Relaxed structures: Fm-3m Pt(110) on Fd-3m La2Hf2O7(110)

8 cells of Pt(110) on 1 of La2Hf2O7(110), with [001] along [1-10]; the film is strained by −3.5% and −3.5% in the plane and +6.9% along its normal. The learned potential PET-MAD placed the film on the substrate, for up to three pairs of terminations. DFT then relaxed up to 6 Å on each side of the interface, with the rest of the substrate held and the rest of the film rigid, and the same atoms of each slab alone.

The interface (Hf20La20O70Pt72), relaxed in r2SCAN+rVV10:
182
Lattice="7.5917 0 0 0 10.7363 0 0 0 46.08" pbc="T T F"
O 1.687 8.109 6.689
O 5.905 8.106 6.694
La 3.79 9.571 6.899
Hf 7.59 9.229 7.033
O 6.118 0.011 7.249
O 1.476 0.012 7.25
O 3.797 0.723 8.528
La 1.924 6.697 8.661
La 5.668 6.697 8.66
O 3.793 8.301 8.716
O 0 2.124 8.781
O 3.796 5.185 8.77
O 0.001 5.505 8.798
O 0.002 8.545 8.845
Hf 1.805 1.203 8.851
Hf 5.788 1.2 8.851
O 2.256 2.701 10.216
O 5.335 2.703 10.213
O 1.581 10.7 10.353
O 6.01 10.699 10.355
La 7.59 4.045 10.516
Hf 3.795 4.097 10.541
Hf 0 9.323 10.743
La 3.795 9.255 10.757
O 2.236 5.364 11.038
O 5.355 5.362 11.04
O 1.579 8.074 11.029
O 6.014 8.072 11.026
O 3.796 0 12.562
La 1.898 1.342 12.562
La 5.694 1.342 12.562
O 0 2.684 12.562
O 3.796 3.165 12.562
O 0 5.849 12.562
Hf 1.898 6.71 12.562
Hf 5.694 6.71 12.562
O 3.796 7.572 12.562
O 0 10.256 12.562
O 2.238 5.368 14.12
O 5.354 5.368 14.12
O 1.558 8.052 14.12
O 6.034 8.052 14.12
La 0 4.026 14.46
Hf 3.796 4.026 14.46
Hf 0 9.394 14.46
La 3.796 9.394 14.46
O 1.558 0 14.8
O 6.034 0 14.8
O 2.238 2.684 14.8
O 5.354 2.684 14.8
O 3.796 0.481 16.358
Hf 1.898 1.342 16.358
Hf 5.694 1.342 16.358
O 0 2.203 16.358
O 3.796 4.887 16.358
O 0 5.368 16.358
La 1.898 6.71 16.358
La 5.694 6.71 16.358
O 3.796 8.052 16.358
O 0 8.533 16.358
O 1.558 0 17.916
O 6.034 0 17.916
O 2.238 2.684 17.916
O 5.354 2.684 17.916
La 0 4.026 18.256
Hf 3.796 4.026 18.256
Hf 0 9.394 18.256
La 3.796 9.394 18.256
O 2.238 5.368 18.596
O 5.354 5.368 18.596
O 1.558 8.052 18.596
O 6.034 8.052 18.596
O 3.796 0.02 20.139
La 1.916 1.395 20.129
La 5.675 1.395 20.131
O 0 5.863 20.108
Hf 1.883 6.672 20.146
Hf 5.709 6.672 20.145
O 0 2.702 20.176
O 3.796 3.167 20.175
O 3.796 7.565 20.152
O 0 10.277 20.168
O 2.226 5.332 21.671
O 5.367 5.332 21.67
O 1.546 8.037 21.695
O 6.044 8.035 21.696
La 3.793 9.245 21.942
Hf 0 9.322 22.018
La 0 4.013 22.203
Hf 3.796 4.091 22.162
O 1.606 10.71 22.404
O 5.985 10.71 22.404
O 2.248 2.699 22.479
O 5.344 2.697 22.477
Hf 1.825 1.266 23.851
Hf 5.766 1.266 23.85
O -0.001 2.126 23.92
O 3.798 5.109 23.921
O 0.001 5.483 23.88
O 3.795 8.166 23.9
O 7.591 8.69 23.946
La 1.947 6.613 24.011
La 5.65 6.621 24.002
O 3.795 0.772 24.172
O 1.46 0.068 25.521
O 6.13 0.068 25.521
La 3.795 9.604 25.743
Hf 7.591 9.3 25.848
O 1.721 8.108 25.863
O 5.87 8.107 25.863
Pt 1.833 0.223 27.641
Pt 5.758 0.223 27.641
Pt 1.888 2.861 27.695
Pt 5.703 2.861 27.695
Pt 1.897 5.488 27.742
Pt 5.694 5.488 27.743
Pt 1.877 8.171 27.884
Pt 5.713 8.17 27.884
Pt 3.795 1.544 28.989
Pt -0.001 1.584 29.105
Pt 0 4.183 29.101
Pt 3.795 4.17 29.087
Pt 3.795 6.804 29.115
Pt -0.001 9.593 29.141
Pt 3.795 9.6 29.076
Pt -0.001 6.795 29.157
Pt 1.91 0.206 30.489
Pt 5.681 0.206 30.489
Pt 1.914 2.876 30.629
Pt 5.677 2.876 30.629
Pt 1.904 5.529 30.647
Pt 5.687 5.529 30.647
Pt 1.909 8.222 30.564
Pt 5.682 8.222 30.564
Pt 3.795 9.587 32.044
Pt 7.591 9.585 32.045
Pt 3.795 1.506 32.055
Pt 7.591 1.508 32.053
Pt 3.795 4.202 32.099
Pt 7.591 4.203 32.105
Pt 3.795 6.905 32.09
Pt 7.591 6.903 32.088
Pt 1.897 0.178 33.553
Pt 5.692 0.178 33.553
Pt 1.897 2.863 33.553
Pt 5.692 2.863 33.553
Pt 1.897 5.547 33.553
Pt 5.692 5.547 33.553
Pt 1.897 8.231 33.553
Pt 5.692 8.231 33.553
Pt 3.794 1.52 35.036
Pt 7.59 1.52 35.036
Pt 3.794 4.204 35.036
Pt 7.59 4.204 35.036
Pt 3.794 6.888 35.036
Pt 7.59 6.888 35.036
Pt 3.794 9.572 35.036
Pt 7.59 9.572 35.036
Pt 1.895 0.177 36.541
Pt 5.691 0.177 36.541
Pt 1.895 2.861 36.541
Pt 5.691 2.861 36.541
Pt 1.895 5.545 36.541
Pt 5.691 5.545 36.541
Pt 1.895 8.229 36.541
Pt 5.691 8.229 36.541
Pt 0 1.517 38.07
Pt 3.796 1.517 38.07
Pt 0 4.201 38.07
Pt 3.796 4.201 38.07
Pt 0 6.885 38.07
Pt 3.796 6.885 38.07
Pt 0 9.569 38.07
Pt 3.796 9.569 38.07
Pt 1.899 0.173 39.413
Pt 5.694 0.173 39.413
Pt 1.899 2.857 39.413
Pt 5.694 2.857 39.413
Pt 1.899 5.541 39.413
Pt 5.694 5.541 39.413
Pt 1.899 8.225 39.413
Pt 5.694 8.225 39.413

The strained slab of Fm-3m Pt(110) alone (Pt72), relaxed in r2SCAN+rVV10:
72
Lattice="7.5917 0 0 0 10.7363 0 0 0 25.6" pbc="T T F"
Pt 1.899 0.156 6.977
Pt 5.695 0.156 6.977
Pt 1.899 2.84 6.977
Pt 5.695 2.84 6.977
Pt 1.899 5.524 6.977
Pt 5.695 5.524 6.977
Pt 1.899 8.208 6.977
Pt 5.695 8.208 6.977
Pt 0.001 1.499 8.319
Pt 3.797 1.499 8.319
Pt 0.001 4.183 8.319
Pt 3.797 4.183 8.319
Pt 0.001 6.867 8.319
Pt 3.797 6.867 8.319
Pt 0.001 9.551 8.319
Pt 3.797 9.551 8.319
Pt 1.899 0.158 9.842
Pt 5.695 0.158 9.842
Pt 1.899 2.841 9.842
Pt 5.695 2.841 9.842
Pt 1.899 5.526 9.842
Pt 5.695 5.526 9.842
Pt 1.899 8.21 9.842
Pt 5.695 8.21 9.842
Pt 0.001 1.501 11.321
Pt 3.796 1.501 11.321
Pt 0.001 4.185 11.321
Pt 3.796 4.185 11.321
Pt 0.001 6.869 11.321
Pt 3.796 6.869 11.321
Pt 0.001 9.553 11.321
Pt 3.796 9.553 11.321
Pt 1.899 0.159 12.802
Pt 5.694 0.159 12.802
Pt 1.899 2.843 12.802
Pt 5.694 2.843 12.802
Pt 1.899 5.527 12.802
Pt 5.694 5.527 12.802
Pt 1.899 8.212 12.802
Pt 5.694 8.212 12.802
Pt 0 1.501 14.285
Pt 3.796 1.501 14.285
Pt 0 4.185 14.285
Pt 3.796 4.185 14.285
Pt 0 6.869 14.285
Pt 3.796 6.869 14.285
Pt 0 9.553 14.285
Pt 3.796 9.553 14.285
Pt 1.897 0.158 15.789
Pt 5.693 0.158 15.789
Pt 1.897 2.842 15.789
Pt 5.693 2.842 15.789
Pt 1.897 5.526 15.789
Pt 5.693 5.526 15.789
Pt 1.897 8.21 15.789
Pt 5.693 8.21 15.789
Pt 0.002 1.498 17.319
Pt 3.798 1.498 17.319
Pt 0.002 4.182 17.319
Pt 3.798 4.182 17.319
Pt 0.002 6.866 17.319
Pt 3.798 6.866 17.319
Pt 0.002 9.55 17.319
Pt 3.798 9.55 17.319
Pt 1.9 0.154 18.662
Pt 5.696 0.154 18.662
Pt 1.9 2.838 18.662
Pt 5.696 2.838 18.662
Pt 1.9 5.522 18.662
Pt 5.696 5.522 18.662
Pt 1.9 8.206 18.662
Pt 5.696 8.206 18.662
